Relaxed structures: P-6m2 NbN(10-10) on Fm-3m TaN(100)

10 cells of NbN(10-10) on 9 of TaN(100), with [1-211] along [011]; the film is strained by +2.5% and −0.1% in the plane and −0.5% along its normal. The learned potential PET-MAD placed the film on the substrate, for up to three pairs of terminations. DFT then relaxed up to 6 Å on each side of the interface, with the rest of the substrate held and the rest of the film rigid, and the same atoms of each slab alone.

The interface (104 N, 50 Nb and 54 Ta atoms), relaxed in r2SCAN+rVV10:
208
Lattice="9.3095 0 0 0 9.3095 0 0 0 38.4" pbc="T T F"
N 2.826 3.003 6.993
N 5.929 3.003 6.993
N 9.032 3.003 6.993
N 2.826 6.106 6.993
N 5.929 6.106 6.993
N 9.032 6.106 6.993
N 2.826 9.209 6.993
N 5.929 9.209 6.993
N 9.032 9.209 6.993
Ta 1.272 1.448 7.354
Ta 4.376 1.448 7.354
Ta 7.479 1.448 7.354
Ta 1.272 4.551 7.354
Ta 4.376 4.551 7.354
Ta 7.479 4.551 7.354
Ta 1.272 7.654 7.354
Ta 4.376 7.654 7.354
Ta 7.479 7.654 7.354
Ta 2.865 3.025 9.28
Ta 5.969 3.025 9.28
Ta 9.072 3.025 9.28
Ta 2.865 6.128 9.28
Ta 5.969 6.128 9.28
Ta 9.072 6.128 9.28
Ta 2.865 9.231 9.28
Ta 5.969 9.231 9.28
Ta 9.072 9.231 9.28
N 1.314 1.476 9.531
N 4.418 1.476 9.531
N 7.521 1.476 9.531
N 1.314 4.58 9.531
N 4.418 4.58 9.531
N 7.521 4.58 9.531
N 1.314 7.683 9.531
N 4.418 7.683 9.531
N 7.521 7.683 9.531
N 2.802 3.011 11.534
N 5.905 3.011 11.534
N 9.009 3.011 11.534
N 2.802 6.114 11.534
N 5.905 6.114 11.534
N 9.009 6.114 11.534
N 2.802 9.217 11.534
N 5.905 9.217 11.534
N 9.009 9.217 11.534
Ta 1.259 1.462 11.746
Ta 4.362 1.462 11.746
Ta 7.465 1.462 11.746
Ta 1.259 4.565 11.746
Ta 4.362 4.565 11.746
Ta 7.465 4.565 11.746
Ta 1.259 7.668 11.746
Ta 4.362 7.668 11.746
Ta 7.465 7.668 11.746
Ta 2.847 8.984 13.684
Ta 9.087 0.09 13.817
N 1.553 1.412 13.832
Ta 9.098 2.826 13.809
Ta 5.73 2.977 13.758
N 7.481 4.273 13.849
N 1.223 4.55 13.822
N 4.429 4.772 13.83
Ta 8.874 6.049 13.815
Ta 6.144 6.079 13.841
Ta 2.776 6.203 13.793
N 7.567 7.833 13.848
Ta 5.852 9.163 13.785
N 4.257 1.312 13.881
N 7.319 1.484 13.863
Ta 2.937 3.057 13.92
N 4.528 7.48 13.898
N 1.043 7.627 13.877
N 2.76 9.296 15.833
Ta 7.449 4.606 15.945
Ta 4.384 1.348 16.049
Ta 7.557 1.416 15.99
Ta 1.211 1.48 15.974
Ta 1.325 4.468 15.964
Ta 4.345 4.455 15.959
Ta 7.43 7.588 15.971
Ta 1.339 7.685 16.017
Ta 4.251 7.658 16.049
N 5.948 2.958 16.078
N 8.972 3.04 16.105
N 2.801 6.038 16.076
N 5.859 6.079 16.096
N 9.058 6.078 16.07
N 5.933 9.149 16.063
N 9.034 9.163 16.085
N 2.85 2.903 16.195
Ta 2.875 9.087 17.964
N 4.455 1.326 18.127
N 7.462 1.4 18.062
N 1.307 1.454 18.065
N 1.269 4.501 18.062
N 4.365 4.524 18.064
N 4.333 7.523 18.137
N 1.204 7.648 18.094
N 7.492 7.62 18.059
N 7.471 4.525 18.185
Ta 5.934 2.849 18.512
Ta 9.151 2.98 18.517
Ta 5.806 6.023 18.53
Ta 8.996 6.178 18.536
Ta 9.032 0.056 18.761
Ta 3.025 2.959 18.765
Ta 2.605 6.055 18.781
Ta 5.934 8.961 18.778
N 2.809 4.512 20.38
N 7.461 9.167 20.383
N 0.847 0.584 20.537
N 3.537 1.822 20.54
N 6.489 2.734 20.467
N 9.248 3.545 20.471
N 5.676 5.481 20.478
N 8.437 6.294 20.475
N 2.078 7.207 20.547
N 4.765 8.453 20.544
Nb 2.805 9.173 21.247
Nb 5.615 0.875 21.309
Nb 8.392 1.69 21.253
Nb 1.786 2.645 21.292
Nb 4.625 3.579 21.253
Nb 7.462 4.512 21.259
Nb 0.993 5.448 21.259
Nb 3.826 6.382 21.304
Nb 6.529 7.338 21.261
Nb 0 8.155 21.307
N 8.845 0.302 22.98
N 2.319 1.238 22.97
N 5.109 2.225 22.976
N 7.912 3.137 22.954
N 1.405 4.053 22.96
N 4.208 4.973 22.962
N 7.012 5.892 22.957
N 0.505 6.803 22.977
N 3.293 7.792 22.973
N 6.079 8.73 22.982
Nb 4.198 0.332 23.816
Nb 6.995 1.261 23.819
Nb 0.463 2.177 23.816
Nb 3.261 3.119 23.816
Nb 6.064 4.055 23.813
Nb 8.86 4.973 23.813
Nb 2.353 5.91 23.818
Nb 5.152 6.852 23.818
Nb 7.929 7.768 23.82
Nb 1.416 8.698 23.816
N 0.946 0.791 25.512
N 3.739 1.722 25.512
N 6.532 2.653 25.512
N 0.015 3.584 25.512
N 2.808 4.515 25.512
N 5.601 5.446 25.512
N 8.394 6.377 25.512
N 1.877 7.307 25.512
N 4.67 8.239 25.512
N 7.463 9.169 25.512
Nb 5.598 0.791 26.358
Nb 8.39 1.722 26.358
Nb 1.874 2.652 26.358
Nb 4.667 3.583 26.358
Nb 7.459 4.514 26.358
Nb 0.943 5.445 26.358
Nb 3.736 6.376 26.358
Nb 6.528 7.307 26.358
Nb 0.012 8.238 26.358
Nb 2.805 9.169 26.358
N 8.853 0.324 28.049
N 2.337 1.255 28.049
N 5.13 2.186 28.049
N 7.922 3.117 28.049
N 1.406 4.048 28.049
N 4.199 4.979 28.049
N 6.992 5.91 28.049
N 0.475 6.841 28.049
N 3.268 7.772 28.049
N 6.061 8.703 28.049
Nb 4.198 0.324 28.905
Nb 6.991 1.255 28.905
Nb 0.475 2.186 28.905
Nb 3.267 3.117 28.905
Nb 6.06 4.048 28.905
Nb 8.853 4.979 28.905
Nb 2.337 5.91 28.905
Nb 5.129 6.841 28.905
Nb 7.922 7.772 28.905
Nb 1.406 8.703 28.905
N 0.94 0.79 30.591
N 3.733 1.721 30.591
N 6.526 2.652 30.591
N 0.009 3.583 30.591
N 2.802 4.514 30.591
N 5.595 5.445 30.591
N 8.388 6.376 30.591
N 1.871 7.307 30.591
N 4.664 8.238 30.591
N 7.457 9.169 30.591
Nb 5.596 0.793 31.4
Nb 8.389 1.724 31.4
Nb 1.872 2.655 31.4
Nb 4.665 3.586 31.4
Nb 7.458 4.517 31.4
Nb 0.941 5.448 31.4
Nb 3.734 6.379 31.4
Nb 6.527 7.31 31.4
Nb 0.011 8.241 31.4
Nb 2.803 9.172 31.4

The strained slab of P-6m2 NbN(10-10) alone (50 N and 50 Nb atoms), relaxed in r2SCAN+rVV10:
100
Lattice="9.3095 0 0 0 9.3095 0 0 0 24" pbc="T T F"
N 0.992 0.882 6.63
N 3.785 1.813 6.63
N 6.578 2.744 6.631
N 0.061 3.675 6.631
N 2.854 4.606 6.63
N 5.647 5.537 6.631
N 8.44 6.468 6.631
N 1.923 7.399 6.63
N 4.716 8.329 6.63
N 7.509 9.261 6.631
Nb 5.647 0.883 7.209
Nb 8.44 1.813 7.209
Nb 1.923 2.744 7.209
Nb 4.716 3.675 7.209
Nb 7.509 4.606 7.209
Nb 0.992 5.537 7.209
Nb 3.785 6.468 7.209
Nb 6.578 7.399 7.209
Nb 0.061 8.33 7.209
Nb 2.854 9.261 7.209
N 8.906 0.416 8.975
N 2.389 1.347 8.975
N 5.182 2.278 8.976
N 7.975 3.209 8.975
N 1.458 4.14 8.976
N 4.251 5.071 8.976
N 7.044 6.002 8.976
N 0.527 6.933 8.975
N 3.32 7.864 8.975
N 6.113 8.795 8.975
Nb 4.251 0.416 9.809
Nb 7.044 1.347 9.809
Nb 0.527 2.278 9.809
Nb 3.32 3.209 9.809
Nb 6.113 4.14 9.809
Nb 8.906 5.071 9.809
Nb 2.389 6.002 9.809
Nb 5.182 6.933 9.809
Nb 7.975 7.864 9.808
Nb 1.458 8.795 9.809
N 0.994 0.882 11.515
N 3.787 1.813 11.515
N 6.58 2.744 11.515
N 0.063 3.675 11.515
N 2.856 4.606 11.515
N 5.649 5.537 11.515
N 8.441 6.468 11.515
N 1.925 7.398 11.515
N 4.718 8.329 11.515
N 7.511 9.26 11.515
Nb 5.645 0.882 12.36
Nb 8.438 1.813 12.36
Nb 1.921 2.744 12.36
Nb 4.714 3.674 12.36
Nb 7.507 4.605 12.36
Nb 0.99 5.536 12.36
Nb 3.783 6.467 12.36
Nb 6.576 7.398 12.36
Nb 0.059 8.329 12.36
Nb 2.852 9.26 12.36
N 8.901 0.415 14.051
N 2.384 1.346 14.051
N 5.177 2.277 14.051
N 7.97 3.208 14.051
N 1.453 4.139 14.051
N 4.246 5.07 14.051
N 7.039 6.001 14.051
N 0.522 6.932 14.051
N 3.315 7.863 14.051
N 6.108 8.794 14.051
Nb 4.246 0.415 14.907
Nb 7.039 1.346 14.907
Nb 0.522 2.277 14.907
Nb 3.315 3.208 14.907
Nb 6.108 4.139 14.907
Nb 8.901 5.07 14.907
Nb 2.384 6.001 14.907
Nb 5.177 6.932 14.907
Nb 7.97 7.863 14.907
Nb 1.453 8.794 14.907
N 0.988 0.881 16.594
N 3.781 1.812 16.594
N 6.574 2.743 16.594
N 0.057 3.674 16.594
N 2.85 4.605 16.594
N 5.643 5.536 16.594
N 8.435 6.467 16.594
N 1.919 7.398 16.594
N 4.712 8.329 16.594
N 7.504 9.26 16.594
Nb 5.644 0.884 17.403
Nb 8.437 1.815 17.403
Nb 1.92 2.746 17.403
Nb 4.713 3.677 17.403
Nb 7.506 4.608 17.403
Nb 0.989 5.539 17.403
Nb 3.782 6.47 17.403
Nb 6.575 7.401 17.403
Nb 0.058 8.332 17.403
Nb 2.851 9.263 17.403
